Relaxed crystal structures

Au4MoTe4 (P63/mmc), relaxed in r2SCAN+rVV10:
{"group": "P6_3/mmc", "cell": {"a": 3.6, "c": 38.599}, "sites": [["Au", "4f", "1/3", "2/3", 0.0235], ["Au", "4f", "1/3", "2/3", 0.5696], ["Mo", "2c", "1/3", "2/3", 0.25], ["Te", "4e", 0, 0, 0.1161], ["Te", "4f", "1/3", "2/3", 0.7041]]}

Au4MoTe4 (P21), relaxed in r2SCAN+rVV10:
{"group": "P2_1", "cell": {"a": 10.734, "b": 5.907, "c": 23.527, "beta": 83.88}, "sites": [["Mo", "2a", 0.0856, 0, -0.0007], ["Mo", "2a", 0.4149, -0.0005, -0.0007], ["Mo", "2a", 0.7499, 0.007, 0.0001], ["Te", "2a", 0.0666, 0.3371, 0.0767], ["Te", "2a", 0.3976, 0.3364, 0.0766], ["Te", "2a", 0.7314, 0.3392, 0.0793], ["Te", "2a", 0.1011, 0.3422, 0.9233], ["Te", "2a", 0.4347, 0.3415, 0.9231], ["Te", "2a", 0.7683, 0.3398, 0.9218], ["Au", "2a", 0.0885, 0.7634, 0.2925], ["Au", "2a", 0.3374, 0.8981, 0.2951], ["Au", "2a", 0.2589, 0.3951, 0.2923], ["Au", "2a", 1.0082, 0.264, 0.2953], ["Au", "2a", 0.5881, 0.766, 0.2936], ["Au", "2a", 0.8373, 0.8985, 0.2958], ["Au", "2a", 0.758, 0.3978, 0.2939], ["Au", "2a", 0.5082, 0.2628, 0.2959], ["Te", "2a", 0.1554, 0.0795, 0.3678], ["Te", "2a", 0.6561, 0.0815, 0.3689], ["Te", "2a", 0.4418, 0.5808, 0.2208], ["Te", "2a", 0.9386, 0.5804, 0.2209], ["Au", "2a", 0.0404, 0.7636, 0.4986], ["Au", "2a", 0.2897, 0.8982, 0.5012], ["Au", "2a", 0.5403, 0.7638, 0.4987], ["Au", "2a", 0.7897, 0.8974, 0.5015], ["Te", "2a", 0.1076, 0.0806, 0.5741], ["Te", "2a", 0.6078, 0.0808, 0.5742]]}

Au4MoTe4 (P-1), relaxed in r2SCAN+rVV10:
{"group": "P-1", "cell": {"a": 7.069, "b": 7.078, "c": 39.515, "alpha": 88.82, "beta": 88.77, "gamma": 60.23}, "sites": [["Au", "2i", 0.0615, 0.1251, 0.0209], ["Au", "2i", 0.5633, 0.1188, 0.0198], ["Au", "2i", 0.8137, 0.6217, 0.0208], ["Au", "2i", 0.3067, 0.6286, 0.0193], ["Au", "2i", 0.9236, 0.8882, 0.061], ["Au", "2i", 0.4384, 0.855, 0.0603], ["Au", "2i", 0.1962, 0.3713, 0.0585], ["Au", "2i", 0.6715, 0.3686, 0.0617], ["Au", "2i", 0.0748, 0.1341, 0.1005], ["Au", "2i", 0.5214, 0.1098, 0.1045], ["Au", "2i", 0.8354, 0.6052, 0.0995], ["Au", "2i", 0.2738, 0.62, 0.1034], ["Au", "2i", 0.1778, 0.3663, 0.1485], ["Te", "2i", 0.5169, 0.6965, 0.1458], ["Te", "2i", 0.8438, 0.0419, 0.1465], ["Te", "2i", 0.5553, 0.3557, 0.1986], ["Te", "2i", 0.9192, 0.663, 0.1964], ["Te", "2i", 0.2197, 0.0433, 0.1997], ["Au", "2i", 0.8717, 0.3617, 0.2372], ["Au", "2i", 0.2029, 0.7011, 0.239], ["Au", "2i", 0.5303, 0.0368, 0.241], ["Te", "2i", 0.1699, 0.3825, 0.2758], ["Te", "2i", 0.5341, 0.6872, 0.2742], ["Te", "2i", 0.8507, 0.0407, 0.2755], ["Te", "2i", 0.3476, 0.343, 0.365], ["Te", "2i", 0.8451, 0.3437, 0.3646], ["Te", "2i", 0.3418, 0.8465, 0.365], ["Te", "2i", 0.8443, 0.8413, 0.365], ["Mo", "2i", 0.1735, 0.1753, 0.4103], ["Mo", "2i", 0.6766, 0.1719, 0.4103], ["Mo", "2i", 0.174, 0.6733, 0.4103], ["Mo", "2i", 0.6725, 0.6728, 0.4103], ["Te", "2i", 0.3387, 0.3368, 0.4557], ["Te", "2i", 0.8371, 0.3371, 0.4558], ["Te", "2i", 0.3357, 0.8382, 0.4557], ["Te", "2i", 0.8369, 0.8357, 0.4557]]}

Au4MoTe4 (P-1), relaxed in r2SCAN+rVV10:
{"group": "P-1", "cell": {"a": 7.139, "b": 6.197, "c": 39.488, "alpha": 86.94, "beta": 99.53, "gamma": 90.4}, "sites": [["Au", "2i", -0.0008, 0.2424, 0.0008], ["Au", "2i", 0.3416, -0.0063, 0.0202], ["Au", "2i", 0.3459, 0.4932, 0.0197], ["Au", "2i", 0.6908, 0.2279, 0.0414], ["Au", "2i", 0.6867, 0.7452, 0.04], ["Au", "2i", 0.0302, -0.0227, 0.0644], ["Au", "2i", 0.0317, 0.4782, 0.0597], ["Au", "2i", 0.3699, 0.2229, 0.0804], ["Au", "2i", 0.3667, 0.7301, 0.0819], ["Au", "2i", 0.7134, -0.0501, 0.1045], ["Au", "2i", 0.69, 0.4844, 0.099], ["Au", "2i", 0.0733, 0.6705, 0.122], ["Au", "2i", 0.3057, 0.0154, 0.1434], ["Au", "2i", 0.863, 0.2644, 0.2004], ["Au", "2i", 0.3946, 0.4562, 0.2265], ["Au", "2i", 0.9537, 0.6887, 0.2703], ["Te", "2i", -0.0204, 0.2355, 0.1372], ["Te", "2i", 0.523, 0.4157, 0.1656], ["Te", "2i", 0.0934, 0.6745, 0.1927], ["Te", "2i", 0.6046, 0.8471, 0.2592], ["Te", "2i", 0.6435, 0.8634, 0.1707], ["Te", "2i", 0.1478, 0.0435, 0.2414], ["Te", "2i", 0.7231, 0.286, 0.2604], ["Te", "2i", 0.2504, 0.4244, 0.2858], ["Te", "2i", -0.1245, 0.7117, 0.3633], ["Te", "2i", 0.3756, 0.714, 0.3636], ["Te", "2i", 0.1228, 0.2104, 0.3638], ["Te", "2i", 0.6255, 0.2113, 0.3634], ["Mo", "2i", -0.084, 0.3649, 0.4094], ["Mo", "2i", 0.4173, 0.3632, 0.409], ["Mo", "2i", 0.1666, 0.8618, 0.4095], ["Mo", "2i", 0.669, 0.8638, 0.4094], ["Te", "2i", -0.0411, 0.6812, 0.4555], ["Te", "2i", 0.4593, 0.6807, 0.4551], ["Te", "2i", 0.2085, 0.1817, 0.455], ["Te", "2i", 0.708, 0.1816, 0.4552]]}

Au4MoTe4 (P1), relaxed in r2SCAN+rVV10:
{"group": "P1", "cell": {"a": 7.131, "b": 7.148, "c": 38.519, "alpha": 92.36, "beta": 91.57, "gamma": 60.03}, "sites": [["Au", "1a", 0, 0, 0], ["Au", "1a", 0.3223, 0.1193, -0.0002], ["Au", "1a", 0.1747, 0.5558, 0.9978], ["Au", "1a", 0.4124, 0.7351, 0.028], ["Au", "1a", 0.5868, 0.2808, 1.028], ["Au", "1a", 0.8526, 0.4343, 0.0001], ["Au", "1a", 0.7727, 0.8246, 1.0297], ["Au", "1a", -0.02, 0.0333, 0.073], ["Au", "1a", 0.4162, 0.0808, 0.0699], ["Au", "1a", 0.762, 0.4951, 0.0702], ["Au", "1a", 0.1933, 0.5531, 0.0701], ["Au", "1a", 0.816, 0.8045, 0.1088], ["Au", "1a", 0.3693, 0.7859, 0.1084], ["Au", "1a", 0.0925, 0.3016, 0.1163], ["Au", "1a", 0.582, 0.3016, 0.1112], ["Au", "1a", -0.0447, 0.0619, 0.1518], ["Au", "1a", 0.4729, 0.0471, 0.1518], ["Au", "1a", 0.7165, 0.5435, 0.1545], ["Au", "1a", 0.203, 0.5883, 0.1484], ["Au", "1a", 0.8417, 0.8158, 0.1922], ["Au", "1a", 0.3373, 0.821, 0.1925], ["Au", "1a", 0.1255, 0.3309, 0.1933], ["Au", "1a", 0.5343, 0.3341, 0.1955], ["Au", "1a", -0.0494, 0.1052, 0.2272], ["Au", "1a", 0.4975, 0.022, 0.2393], ["Au", "1a", 0.7228, 0.5609, 0.2304], ["Au", "1a", 0.1745, 0.657, 0.2422], ["Te", "1a", 0.1241, 0.3379, 0.269], ["Te", "1a", 0.4669, 0.6745, 0.2878], ["Te", "1a", 0.7978, 0.0163, 0.286], ["Te", "1a", 0.4619, 0.3584, 0.3374], ["Te", "1a", 0.8062, 0.7129, 0.3421], ["Te", "1a", 0.1573, 0.0089, 0.3427], ["Te", "1a", 0.8118, 0.3676, 0.3842], ["Au", "1a", 0.1471, 0.7045, 0.3842], ["Au", "1a", 0.4846, 0.0282, 0.3843], ["Te", "1a", 0.1744, 0.374, 0.4228], ["Te", "1a", 0.4569, 0.7308, 0.4319], ["Te", "1a", 0.812, 0.0206, 0.4313], ["Te", "1a", 0.4933, 0.3888, 0.4848], ["Te", "1a", 0.8125, 0.7267, 0.4848], ["Te", "1a", 0.1519, 0.053, 0.4853], ["Au", "1a", 0.8123, 0.3965, 0.5275], ["Au", "1a", 0.1522, 0.7322, 0.5236], ["Au", "1a", 0.4883, 0.0595, 0.5256], ["Te", "1a", 0.1528, 0.41, 0.5592], ["Te", "1a", 0.4754, 0.739, 0.564], ["Te", "1a", 0.825, 0.0575, 0.5636], ["Te", "1a", 0.1486, 0.2826, 0.6537], ["Te", "1a", 0.6458, 0.2885, 0.6536], ["Te", "1a", 0.1485, 0.7854, 0.6532], ["Te", "1a", 0.6515, 0.7865, 0.6537], ["Mo", "1a", 0.319, -0.0408, 0.6999], ["Mo", "1a", 0.8181, -0.0364, 0.7], ["Mo", "1a", 0.3152, 0.4622, 0.6999], ["Mo", "1a", 0.8171, 0.4621, 0.7], ["Te", "1a", 0.1531, 0.3024, 0.7462], ["Te", "1a", 0.6515, 0.3057, 0.7463], ["Te", "1a", 0.1534, 0.8038, 0.7463], ["Te", "1a", 0.6545, 0.8043, 0.7462], ["Te", "1a", 0.3252, -0.0108, 0.8366], ["Te", "1a", 0.8248, -0.011, 0.8363], ["Te", "1a", 0.3227, 0.4902, 0.8366], ["Te", "1a", 0.823, 0.4889, 0.8365], ["Mo", "1a", 0.1582, 0.3319, 0.8829], ["Mo", "1a", 0.6599, 0.3293, 0.8829], ["Mo", "1a", 0.1581, 0.8339, 0.883], ["Mo", "1a", 0.6624, 0.8316, 0.8829], ["Te", "1a", 0.3309, 0.0089, 0.9288], ["Te", "1a", 0.8304, 0.0082, 0.9297], ["Te", "1a", 0.3248, 0.5092, 0.9289], ["Te", "1a", 0.8265, 0.5058, 0.9288]]}

Au4MoTe4 (P21/m), relaxed in r2SCAN+rVV10:
{"group": "P2_1/m", "cell": {"a": 5.904, "b": 3.817, "c": 77.543, "beta": 91.49}, "sites": [["Au", "2e", 0.1283, 0.25, 0.0099], ["Au", "2e", 0.6288, 0.25, 0.0099], ["Au", "2e", 0.3853, 0.75, 0.0295], ["Au", "2e", 0.8862, 0.75, 0.0296], ["Au", "2e", 0.1431, 0.25, 0.0493], ["Au", "2e", 0.6424, 0.25, 0.0492], ["Au", "2e", 0.4025, 0.75, 0.069], ["Au", "2e", 0.8961, 0.75, 0.0689], ["Au", "2e", 0.1621, 0.25, 0.088], ["Au", "2e", 0.6502, 0.25, 0.0894], ["Au", "2e", 0.4267, 0.75, 0.11], ["Au", "2e", 0.9058, 0.75, 0.1075], ["Te", "2e", 0.1113, 0.25, 0.1305], ["Au", "2e", 0.3927, 0.75, 0.1473], ["Te", "2e", 0.7222, 0.25, 0.1524], ["Te", "2e", 0.2346, 0.75, 0.1808], ["Au", "2e", 0.8967, 0.25, 0.1857], ["Te", "2e", 0.6468, 0.75, 0.2018], ["Te", "2e", 0.161, 0.25, 0.2315], ["Au", "2e", 0.4417, 0.75, 0.2457], ["Te", "2e", 0.774, 0.25, 0.252], ["Te", "2e", 0.2831, 0.75, 0.2815], ["Au", "2e", 0.9589, 0.25, 0.2873], ["Te", "2e", 0.6914, 0.75, 0.3013], ["Te", "2e", 0.5136, 0.25, 0.3418], ["Te", "2e", 0.0188, 0.75, 0.3417], ["Mo", "2e", 0.8663, 0.25, 0.3643], ["Mo", "2e", 0.3684, 0.75, 0.3646], ["Te", "2e", 0.5331, 0.25, 0.3873], ["Te", "2e", 0.0308, 0.75, 0.3871], ["Te", "2e", 0.9064, 0.25, 0.432], ["Te", "2e", 0.4062, 0.75, 0.432], ["Mo", "2e", 0.5709, 0.25, 0.4548], ["Mo", "2e", 0.0709, 0.75, 0.4548], ["Te", "2e", 0.9219, 0.25, 0.4776], ["Te", "2e", 0.422, 0.75, 0.4776]]}

Au4MoTe4 (P-1), relaxed in r2SCAN+rVV10:
{"group": "P-1", "cell": {"a": 6.222, "b": 7.019, "c": 40.596, "alpha": 96.04, "beta": 92.34, "gamma": 90.1}, "sites": [["Au", "2i", 0.129, 0.1575, 0.0158], ["Au", "2i", 0.6361, 0.1632, 0.0186], ["Au", "2i", 0.1377, 0.6193, 0.0224], ["Au", "2i", 0.6279, 0.6158, 0.0238], ["Au", "2i", 0.3777, 0.3912, 0.0639], ["Au", "2i", 0.9179, 0.4115, 0.0651], ["Au", "2i", 0.3881, 0.9341, 0.0544], ["Au", "2i", 0.9008, 0.9181, 0.0554], ["Au", "2i", 0.1355, 0.1406, 0.1038], ["Au", "2i", 0.67, 0.1695, 0.097], ["Au", "2i", 0.1726, 0.7216, 0.0985], ["Au", "2i", 0.6442, 0.6923, 0.0932], ["Te", "2i", 0.4218, 0.3281, 0.1484], ["Te", "2i", 0.6891, 0.8306, 0.1558], ["Au", "2i", 0.8462, 0.2123, 0.162], ["Au", "2i", 0.2901, 0.7302, 0.1686], ["Te", "2i", 0.2078, 0.1153, 0.1945], ["Te", "2i", 0.9404, 0.5811, 0.1916], ["Te", "2i", 0.7288, 0.1433, 0.2522], ["Te", "2i", 0.4636, 0.6399, 0.2481], ["Au", "2i", 0.3433, 0.2811, 0.2693], ["Au", "2i", 0.8551, 0.7732, 0.2686], ["Te", "2i", 0.9693, 0.4191, 0.2912], ["Te", "2i", 0.2436, 0.9113, 0.2877], ["Te", "2i", 0.6309, -0.081, 0.3674], ["Te", "2i", 0.6264, 0.4186, 0.3677], ["Te", "2i", 0.129, 0.1693, 0.3682], ["Te", "2i", 0.1317, 0.6708, 0.3684], ["Mo", "2i", 0.3121, -0.0526, 0.4123], ["Mo", "2i", 0.3095, 0.4462, 0.4124], ["Mo", "2i", 0.8085, 0.1963, 0.4122], ["Mo", "2i", 0.8087, 0.6962, 0.4121], ["Te", "2i", 0.6543, -0.0268, 0.4567], ["Te", "2i", 0.6532, 0.4734, 0.4567], ["Te", "2i", 0.1525, 0.2233, 0.4567], ["Te", "2i", 0.1529, 0.724, 0.4566]]}

AuMoTe4 (P21), no spin, relaxed in r2SCAN+rVV10:
{"group": "P2_1", "cell": {"a": 6.279, "b": 7.043, "c": 30.195, "beta": 87.87}, "sites": [["Au", "2a", 0.4878, 0.0017, 0.0622], ["Au", "2a", -0.0141, 0.5, 0.0657], ["Te", "2a", 0.1121, 0.1171, 0.0345], ["Te", "2a", 0.3729, 0.6239, 0.0408], ["Te", "2a", 0.8644, 0.8904, 0.0897], ["Te", "2a", 0.6006, 0.3723, 0.0907], ["Au", "2a", -0.0448, 0.0068, 0.1929], ["Au", "2a", 0.4708, 0.5012, 0.191], ["Te", "2a", 0.3487, 0.8816, 0.1716], ["Te", "2a", 0.0897, 0.3793, 0.1652], ["Te", "2a", 0.5742, 0.1331, 0.2219], ["Te", "2a", 0.8466, 0.6257, 0.2168], ["Te", "2a", 0.6952, 0.8362, 0.3245], ["Te", "2a", 0.6978, 0.3378, 0.3248], ["Te", "2a", 0.1927, 0.0861, 0.3237], ["Te", "2a", 0.1971, 0.5865, 0.3234], ["Mo", "2a", 0.3527, 0.8364, 0.3829], ["Mo", "2a", 0.353, 0.3365, 0.3828], ["Mo", "2a", 0.8534, 0.0862, 0.3833], ["Mo", "2a", 0.8562, 0.5875, 0.3833], ["Te", "2a", 0.6737, 0.8364, 0.4423], ["Te", "2a", 0.6742, 0.3372, 0.4421], ["Te", "2a", 0.1745, 0.0866, 0.4422], ["Te", "2a", 0.1758, 0.5864, 0.4423]]}

Au4MoTe4 (P1), relaxed in r2SCAN+rVV10:
{"group": "P1", "cell": {"a": 7.167, "b": 7.106, "c": 39.3, "alpha": 88.52, "beta": 86.95, "gamma": 59.67}, "sites": [["Au", "1a", 0.0625, 0.125, 0.0203], ["Au", "1a", 0.5547, 0.1386, 0.0217], ["Au", "1a", 0.8053, 0.6398, 0.0202], ["Au", "1a", 0.3084, 0.6294, 0.0215], ["Au", "1a", 0.9197, 0.8841, 0.0609], ["Au", "1a", 0.4215, 0.8813, 0.0609], ["Au", "1a", 0.1563, 0.3824, 0.0606], ["Au", "1a", 0.6858, 0.3836, 0.0609], ["Au", "1a", 0.0475, 0.1065, 0.1027], ["Au", "1a", 0.5268, 0.1462, 0.0998], ["Au", "1a", 0.7754, 0.6542, 0.1025], ["Au", "1a", 0.2868, 0.6223, 0.1002], ["Au", "1a", 0.9412, 0.8868, 0.9806], ["Au", "1a", 0.4477, 0.8822, 0.9803], ["Au", "1a", 0.1949, 0.38, 0.9812], ["Au", "1a", 0.6958, 0.3843, 0.981], ["Au", "1a", 0.0805, 0.134, 0.9403], ["Au", "1a", 0.5813, 0.1351, 0.9405], ["Au", "1a", 0.8388, 0.6304, 0.9409], ["Au", "1a", 0.3283, 0.6329, 0.9412], ["Au", "1a", 0.9818, 0.8794, 0.8993], ["Au", "1a", 0.4556, 0.8863, 0.9012], ["Au", "1a", 0.231, 0.3859, 0.8991], ["Au", "1a", 0.7064, 0.3796, 0.9005], ["Te", "1a", 0.1367, 0.3765, 0.1428], ["Te", "1a", 0.48, 0.7034, 0.1531], ["Te", "1a", 0.8017, 0.0531, 0.153], ["Au", "1a", 0.7456, 0.3776, 0.1954], ["Au", "1a", 1.0791, 0.708, 0.1923], ["Au", "1a", 0.4097, 0.0475, 0.1923], ["Te", "1a", 1.0455, 0.0496, 0.2334], ["Te", "1a", 0.3638, 0.3776, 0.2309], ["Te", "1a", 0.7181, -0.2946, 0.2335], ["Te", "1a", 0.0649, 0.3785, 0.2869], ["Te", "1a", 0.4052, 0.7132, 0.2883], ["Te", "1a", 0.7382, 0.0485, 0.2871], ["Au", "1a", 0.7072, 0.3792, 0.3281], ["Au", "1a", 1.0394, 0.7152, 0.3251], ["Au", "1a", 0.3727, 0.0443, 0.3278], ["Te", "1a", 1.0156, 0.0387, 0.3643], ["Te", "1a", 0.3399, 0.3871, 0.3625], ["Te", "1a", 0.6961, -0.2881, 0.3638], ["Te", "1a", 0.4761, 0.2225, 0.4537], ["Te", "1a", 0.9726, 0.2285, 0.4537], ["Te", "1a", 0.4705, 0.7254, 0.4537], ["Te", "1a", 0.9736, 0.7254, 0.4533], ["Mo", "1a", 0.2925, 0.06, 0.4991], ["Mo", "1a", 0.7949, 0.0593, 0.4991], ["Mo", "1a", 0.2922, 0.5585, 0.4991], ["Mo", "1a", 0.791, 0.5624, 0.4991], ["Te", "1a", 0.4477, 0.2247, 0.5446], ["Te", "1a", 0.9461, 0.2277, 0.5446], ["Te", "1a", 0.4449, 0.7262, 0.5446], ["Te", "1a", 0.9464, 0.7261, 0.5447], ["Te", "1a", 0.2526, 0.0616, 0.6336], ["Te", "1a", 0.7521, 0.0626, 0.6335], ["Te", "1a", 0.2522, 0.5631, 0.6335], ["Te", "1a", 0.7529, 0.5611, 0.6335], ["Mo", "1a", 0.4052, 0.2292, 0.679], ["Mo", "1a", 0.9062, 0.228, 0.6792], ["Mo", "1a", 0.4077, 0.7274, 0.6792], ["Mo", "1a", 0.9052, 0.7281, 0.679], ["Te", "1a", 0.227, 0.0623, 0.7245], ["Te", "1a", 0.724, 0.0628, 0.7244], ["Te", "1a", 0.2242, 0.5641, 0.7245], ["Te", "1a", 0.7268, 0.5619, 0.7251], ["Te", "1a", 0.3736, 0.6387, 0.8223], ["Te", "1a", 0.3287, 0.2782, 0.8098], ["Te", "1a", 0.9659, 0.9977, 0.8102], ["Te", "1a", 0.8313, 0.6318, 0.8628], ["Au", "1a", 0.6167, 0.122, 0.8593], ["Au", "1a", 0.1095, 0.1414, 0.8597]]}

Au4MoTe4 (P3), relaxed in r2SCAN+rVV10:
{"group": "P3", "cell": {"a": 7.277, "c": 37.484}, "sites": [["Au", "1a", 0, 0, 0], ["Au", "3d", 0.1422, 0.4288, -0.0025], ["Au", "3d", 0.8575, 0.5721, -0.0054], ["Au", "1b", "1/3", "2/3", 0.0657], ["Au", "3d", 0.4756, 0.095, 0.0655], ["Au", "3d", 0.1908, 0.238, 0.0676], ["Au", "1c", "2/3", "1/3", 0.1311], ["Au", "3d", 0.8089, 0.7613, 0.1379], ["Au", "3d", 0.5263, 0.9057, 0.1337], ["Au", "1a", 0, 0, 0.1989], ["Te", "1b", "1/3", "2/3", 0.1985], ["Te", "1c", "2/3", "1/3", 0.2038], ["Au", "3d", 0.3291, 0.0041, 0.2384], ["Te", "3d", 0.6632, -0.0215, 0.2781], ["Te", "1a", 0, 0, 0.3319], ["Au", "1b", "1/3", "2/3", 0.3249], ["Te", "1c", "2/3", "1/3", 0.3331], ["Au", "3d", 0.3365, -0.0073, 0.3686], ["Te", "3d", 0.6539, -0.018, 0.4083], ["Te", "1a", 0, 0, 0.4665], ["Te", "1b", "1/3", "2/3", 0.4633], ["Te", "1c", "2/3", "1/3", 0.4656], ["Au", "3d", 0.3328, 0.0029, 0.5049], ["Te", "3d", 0.6551, -0.0077, 0.5417], ["Te", "1c", "2/3", "1/3", 0.6356], ["Te", "3d", 0.1695, 0.8369, 0.6362], ["Mo", "1b", "1/3", "2/3", 0.6829], ["Mo", "3d", 0.8307, 0.165, 0.683], ["Te", "1c", "2/3", "1/3", 0.73], ["Te", "3d", 0.1685, 0.835, 0.7299], ["Te", "1b", "1/3", "2/3", 0.822], ["Te", "3d", 0.8332, 0.166, 0.8219], ["Mo", "1c", "2/3", "1/3", 0.8688], ["Mo", "3d", 0.1673, 0.8336, 0.869], ["Te", "1b", "1/3", "2/3", 0.9158], ["Te", "3d", 0.8312, 0.1659, 0.9156]]}

Au4MoTe4 (P-1), relaxed in r2SCAN+rVV10:
{"group": "P-1", "cell": {"a": 6.007, "b": 6.226, "c": 39.459, "alpha": 96.99, "beta": 95.09, "gamma": 60.75}, "sites": [["Au", "2i", 0.2505, 0.0023, -0.0005], ["Au", "2i", 0.2519, 0.4963, 0.0011], ["Au", "2i", 0.4275, 0.2001, 0.0565], ["Au", "2i", 0.9249, 0.2101, 0.054], ["Au", "2i", 0.4315, 0.7154, 0.0562], ["Au", "2i", 0.93, 0.7113, 0.0573], ["Au", "2i", 0.6213, 0.4049, 0.1102], ["Au", "2i", 0.0919, 0.4041, 0.1118], ["Au", "2i", 0.6108, 0.9175, 0.1148], ["Au", "2i", 0.1017, 0.9461, 0.1123], ["Te", "2i", 0.7125, -0.0372, 0.1835], ["Te", "2i", 0.9526, 0.2923, 0.1769], ["Te", "2i", 0.2867, 0.6205, 0.1603], ["Au", "2i", 0.3245, 0.2246, 0.2265], ["Au", "2i", 0.5551, 0.6698, 0.2198], ["Te", "2i", 0.1505, 0.8622, 0.2669], ["Te", "2i", 0.6404, 0.2425, 0.2794], ["Te", "2i", -0.0606, 0.5384, 0.2693], ["Te", "2i", 0.6354, -0.0888, 0.3633], ["Te", "2i", -0.0299, 0.2457, 0.3641], ["Te", "2i", 0.3021, 0.5786, 0.3638], ["Mo", "2i", 0.3129, -0.0598, 0.4096], ["Mo", "2i", 0.6436, 0.273, 0.4094], ["Mo", "2i", -0.0239, 0.61, 0.4096], ["Te", "2i", 0.6589, -0.028, 0.4555], ["Te", "2i", -0.008, 0.3047, 0.4552], ["Te", "2i", 0.326, 0.6377, 0.4553]]}

Au4MoTe4 (P-3), relaxed in r2SCAN+rVV10:
{"group": "P-3", "cell": {"a": 5.866, "c": 50.969}, "sites": [["Au", "2c", 0, 0, 0.1713], ["Au", "2d", "1/3", "2/3", 0.0571], ["Au", "2d", "1/3", "2/3", 0.7145], ["Au", "6g", 0, 0.5, 0.1713], ["Au", "6g", 0.1664, 0.3343, 0.2856], ["Au", "6g", 0.1667, 0.3333, 0.9429], ["Mo", "6g", 0.0005, 0.3338, 0.4288], ["Te", "2c", 0, 0, 0.0972], ["Te", "2c", 0, 0, 0.2457], ["Te", "2d", "1/3", "2/3", 0.1312], ["Te", "2d", "1/3", "2/3", 0.3259], ["Te", "2d", "1/3", "2/3", 0.7885], ["Te", "2d", "1/3", "2/3", 0.983], ["Te", "6g", 0.0002, 0.3333, 0.5348], ["Te", "6g", 0.0011, 0.3333, 0.6076]]}

Au4MoTe2S2 (P-3), no spin, relaxed in r2SCAN+rVV10:
{"group": "P-3", "cell": {"a": 6.219, "c": 38.318}, "sites": [["Au", "2d", "1/3", "2/3", 0.0488], ["Au", "6g", 0.1665, 0.3329, 0.9499], ["Au", "2c", 0, 0, 0.1498], ["Au", "6g", -0.0007, 0.4999, 0.1476], ["Au", "2d", "1/3", "2/3", 0.7517], ["Au", "6g", 0.1608, 0.3412, 0.2483], ["S", "2d", "1/3", "2/3", 0.9876], ["S", "2d", "1/3", "2/3", 0.1099], ["S", "2c", 0, 0, 0.0881], ["S", "2c", 0, 0, 0.2114], ["S", "2d", "1/3", "2/3", 0.8147], ["S", "2d", "1/3", "2/3", 0.2876], ["Mo", "6g", 0.0012, 0.3345, 0.4082], ["Te", "6g", 0.0007, 0.3334, 0.5454], ["Te", "6g", 0.0033, 0.3337, 0.6381]]}

Au4MoTe4 (Pca21), relaxed in r2SCAN+rVV10:
{"group": "Pca2_1", "cell": {"a": 7.162, "b": 22.449, "c": 5.963}, "sites": [["Au", "4a", 0.0448, 0.1637, 0], ["Au", "4a", 0.0484, 0.1634, 0.5005], ["Au", "4a", 0.2498, 0.7464, 0.0002], ["Au", "4a", 0.251, 0.9246, 0.5012], ["Mo", "4a", 0.1245, 0.5002, 0.1282], ["Te", "4a", 0.0555, 0.2629, 0.7491], ["Te", "4a", 0.0558, 0.0641, 0.2495], ["Te", "4a", 0.1258, 0.4196, 0.4634], ["Te", "4a", 0.1256, 0.5804, 0.4659]]}
